Relaxed structures from a DFT study of SiH4 adsorbed on Si0.5Ge0.5(100)-(2×1), with one Cl on each dimer atom

They can include metastable forms and reference structures, such as a clean host or a free molecule. Learned potentials proposed many of the starting structures, and made any amorphous part.

A slab (Cl8Ge28H20Si29), relaxed in r2SCAN+rVV10 with the first 32 atoms held:
85
Lattice="11.0667 0 0 0 11.0667 0 0 0 28" pbc="T T F"
H 3.596 0.844 5.008
H 9.13 0.837 5.006
H 4.705 1.918 5.013
H 10.255 1.961 5.027
H 0.814 3.579 5.035
H 6.37 3.603 5.013
H 1.926 4.693 5.019
H 7.489 4.716 5.039
H 9.122 6.337 5.039
H 3.593 6.367 5
H 4.722 7.495 5.027
H 10.248 7.492 5.04
H 0.82 9.111 5.042
H 6.348 9.117 5.04
H 1.931 10.231 5.012
H 7.464 10.232 5.009
Ge 2.767 0 5.954
Ge 8.3 0 5.954
Si 0 2.767 5.954
Ge 5.533 2.767 5.954
Ge 2.767 5.533 5.954
Si 8.3 5.533 5.954
Si 0 8.3 5.954
Si 5.533 8.3 5.954
Si 1.383 1.383 7.337
Ge 6.917 1.383 7.337
Si 4.15 4.15 7.337
Ge 9.683 4.15 7.337
Si 1.383 6.917 7.337
Si 6.917 6.917 7.337
Ge 4.15 9.683 7.337
Ge 9.683 9.683 7.337
Si 2.725 2.804 8.667
Si 0.047 5.513 8.697
Ge 5.537 5.532 8.717
Ge 2.753 8.28 8.735
Si 8.258 8.301 8.682
Si 5.546 11.048 8.709
Ge 0.002 0.043 8.756
Ge 8.331 2.743 8.78
Ge 4.114 1.383 9.986
Ge 9.659 6.897 9.986
Si 1.366 4.125 10.12
Si 6.937 4.163 10.062
Si 1.401 9.702 10.058
Si 9.715 1.4 10.215
Ge 4.164 6.922 10.208
Ge 6.904 9.664 10.156
Ge 5.537 2.773 11.368
Si 8.28 5.54 11.375
Ge 11.054 8.321 11.363
Si 2.77 11.056 11.375
Si 0.035 2.766 11.565
Ge 2.729 5.49 11.589
Si 5.537 8.306 11.629
Ge 8.337 11.06 11.611
Si 1.435 1.296 12.823
Si 6.968 6.846 12.846
Si 4.103 9.767 12.846
Ge 6.833 1.414 12.926
Ge 4.218 4.097 12.934
Ge 9.653 4.227 12.861
Ge 1.295 6.963 12.915
Si 9.773 9.628 12.89
Si 5.016 0.443 14.128
Ge 3.271 2.179 14.113
Ge 7.761 3.324 14.132
Si 6.038 5.094 14.123
Si 10.55 6.034 14.145
Ge 8.816 7.778 14.082
Ge 2.245 8.879 14.09
Si 0.479 10.608 14.076
Cl 11.049 0.069 15.991
Cl 5.561 5.632 16.039
Cl 5.504 10.991 16.046
Cl 2.719 2.684 16.141
Cl 11.01 5.539 16.074
Cl 8.277 8.325 16.106
Cl 2.747 8.396 16.137
Cl 8.272 2.844 16.176
H 5.193 8.202 18.008
H 7.012 9.558 18.846
H 7.095 7.147 19.067
Si 6.208 8.334 19.079
H 5.53 8.437 20.393

A slab (Cl8Ge28H20Si29), relaxed in r2SCAN+rVV10 with the first 32 atoms held:
85
Lattice="11.0667 0 0 0 11.0667 0 0 0 28" pbc="T T F"
H 3.596 0.844 5.008
H 9.13 0.837 5.006
H 4.705 1.918 5.013
H 10.255 1.961 5.027
H 0.814 3.579 5.035
H 6.37 3.603 5.013
H 1.926 4.693 5.019
H 7.489 4.716 5.039
H 9.122 6.337 5.039
H 3.593 6.367 5
H 4.722 7.495 5.027
H 10.248 7.492 5.04
H 0.82 9.111 5.042
H 6.348 9.117 5.04
H 1.931 10.231 5.012
H 7.464 10.232 5.009
Ge 2.767 0 5.954
Ge 8.3 0 5.954
Si 0 2.767 5.954
Ge 5.533 2.767 5.954
Ge 2.767 5.533 5.954
Si 8.3 5.533 5.954
Si 0 8.3 5.954
Si 5.533 8.3 5.954
Si 1.383 1.383 7.337
Ge 6.917 1.383 7.337
Si 4.15 4.15 7.337
Ge 9.683 4.15 7.337
Si 1.383 6.917 7.337
Si 6.917 6.917 7.337
Ge 4.15 9.683 7.337
Ge 9.683 9.683 7.337
Si 2.725 2.804 8.668
Si 0.047 5.513 8.697
Ge 5.537 5.532 8.717
Ge 2.753 8.28 8.735
Si 8.259 8.301 8.682
Si 5.546 11.047 8.709
Ge 0.002 0.043 8.757
Ge 8.332 2.743 8.779
Ge 4.114 1.383 9.986
Ge 9.66 6.897 9.987
Si 1.366 4.125 10.12
Si 6.938 4.162 10.061
Si 1.4 9.701 10.059
Si 9.715 1.4 10.216
Ge 4.163 6.922 10.208
Ge 6.905 9.664 10.156
Ge 5.538 2.773 11.366
Si 8.281 5.539 11.374
Ge 11.054 8.32 11.365
Si 2.77 11.056 11.374
Si 0.035 2.765 11.565
Ge 2.729 5.49 11.59
Si 5.538 8.306 11.628
Ge 8.338 11.06 11.613
Si 1.435 1.295 12.823
Si 6.969 6.844 12.844
Si 4.104 9.768 12.844
Ge 6.834 1.414 12.925
Ge 4.219 4.097 12.932
Ge 9.654 4.228 12.862
Ge 1.294 6.962 12.918
Si 9.774 9.628 12.894
Si 5.016 0.444 14.127
Ge 3.27 2.18 14.111
Ge 7.761 3.323 14.131
Si 6.038 5.093 14.123
Si 10.548 6.035 14.149
Ge 8.812 7.778 14.084
Ge 2.25 8.877 14.09
Si 0.483 10.605 14.078
Cl 11.056 0.061 15.996
Cl 5.555 5.623 16.04
Cl 5.5 11.002 16.048
Cl 2.715 2.682 16.14
Cl 11.007 5.536 16.078
Cl 8.232 8.317 16.101
Cl 2.771 8.395 16.132
Cl 8.274 2.839 16.174
H 0.223 8.271 18.022
H 9.624 9.85 18.791
Si 10.319 8.577 19.097
H 9.326 7.482 19.203
H 11.036 8.711 20.388
